Computed properties of Ba2BiH (P4/nmm)

This crystal was modelled from Ba2SbH (P4/nmm; itself a constructed crystal) by replacing Sb by As, then replacing As by Bi.

The geometry is from HSE06 (VASP, 520 eV cutoff) under symmetry constraints. Single-point runs followed with G0W0@HSE06 (VASP). Values from r2SCAN (VASP) follow a separate relaxation.

Computing times, on virtual CPUs of a shared Intel Xeon server
Method | k-points | One run
HSE06 (VASP) | 3×3×2 | not given
r2SCAN (VASP) | 6×6×3 | not given
TASK (GPAW) | 6×6×3 | 2.8 min on 4 CPUs
r2SCANh (VASP) | 3×3×2 | not given
G0W0@HSE06 (VASP) | 3×3×2 | not given
evGW0@r2SCAN (VASP) | 2×2×1 | not given
One run is the wall time to compute the 8-atom cell from scratch, at fixed geometry with those k-points, plus any analysis of its bands, orbitals and charges, which differs between methods. Semilocal runs correct the energies, forces and stresses of HSE06 (VASP) and r2SCANh (VASP) for a coarse k-mesh, and a single run's time leaves them out.

The G0W0@HSE06 gap is rough, as its basis and k-mesh aren't fully converged. Spin-orbit coupling is left out of the properties listed below, though the crystal holds Bi. The HSE06 k-mesh is coarse, which can put its gap about 0.1 eV off.

The crystal is tetragonal (P4/nmm). Its primitive cell in POSCAR format:
Ba2BiH
1.0
5.1961 0 0
0 5.1961 0
0 0 9.8252
H Bi Ba
2 2 4
Direct
0.5 0 0.0843
0 0.5 0.9157
0.5 0 0.7269
0 0.5 0.2731
0 0 0
0.5 0.5 0
0.5 0 0.3552
0 0.5 0.6448

Band gap (eV): HSE06 gives 1.16, G0W0@HSE06 gives 1.47, r2SCAN gives 0.94
Formation energy (eV/atom): HSE06 gives −0.972, r2SCAN gives −1.032
Volume per atom (Å³): HSE06 gives 33.16, r2SCAN gives 33.28
Bulk modulus (GPa): HSE06 gives 30, r2SCAN gives 30
Harmonic-mean electron mass (m_e): r2SCAN gives 0.378
Harmonic-mean hole mass (m_e): r2SCAN gives 0.33

In HSE06 the gap is direct; the valence edge is mainly Bi p; the conduction edge is mainly Ba d. The self-consistent evGW0@r2SCAN in the program VASP gives a band gap of 1.34 eV. PBEsol in the program VASP disagrees on the harmonic-mean electron mass, giving 0.156 m_e. Local-orbital LDA in the program PySCF disagrees on the band gap, giving 0.41 eV.

At 0 K, PBEsol in the program VASP finds no imaginary vibration at the zone centre.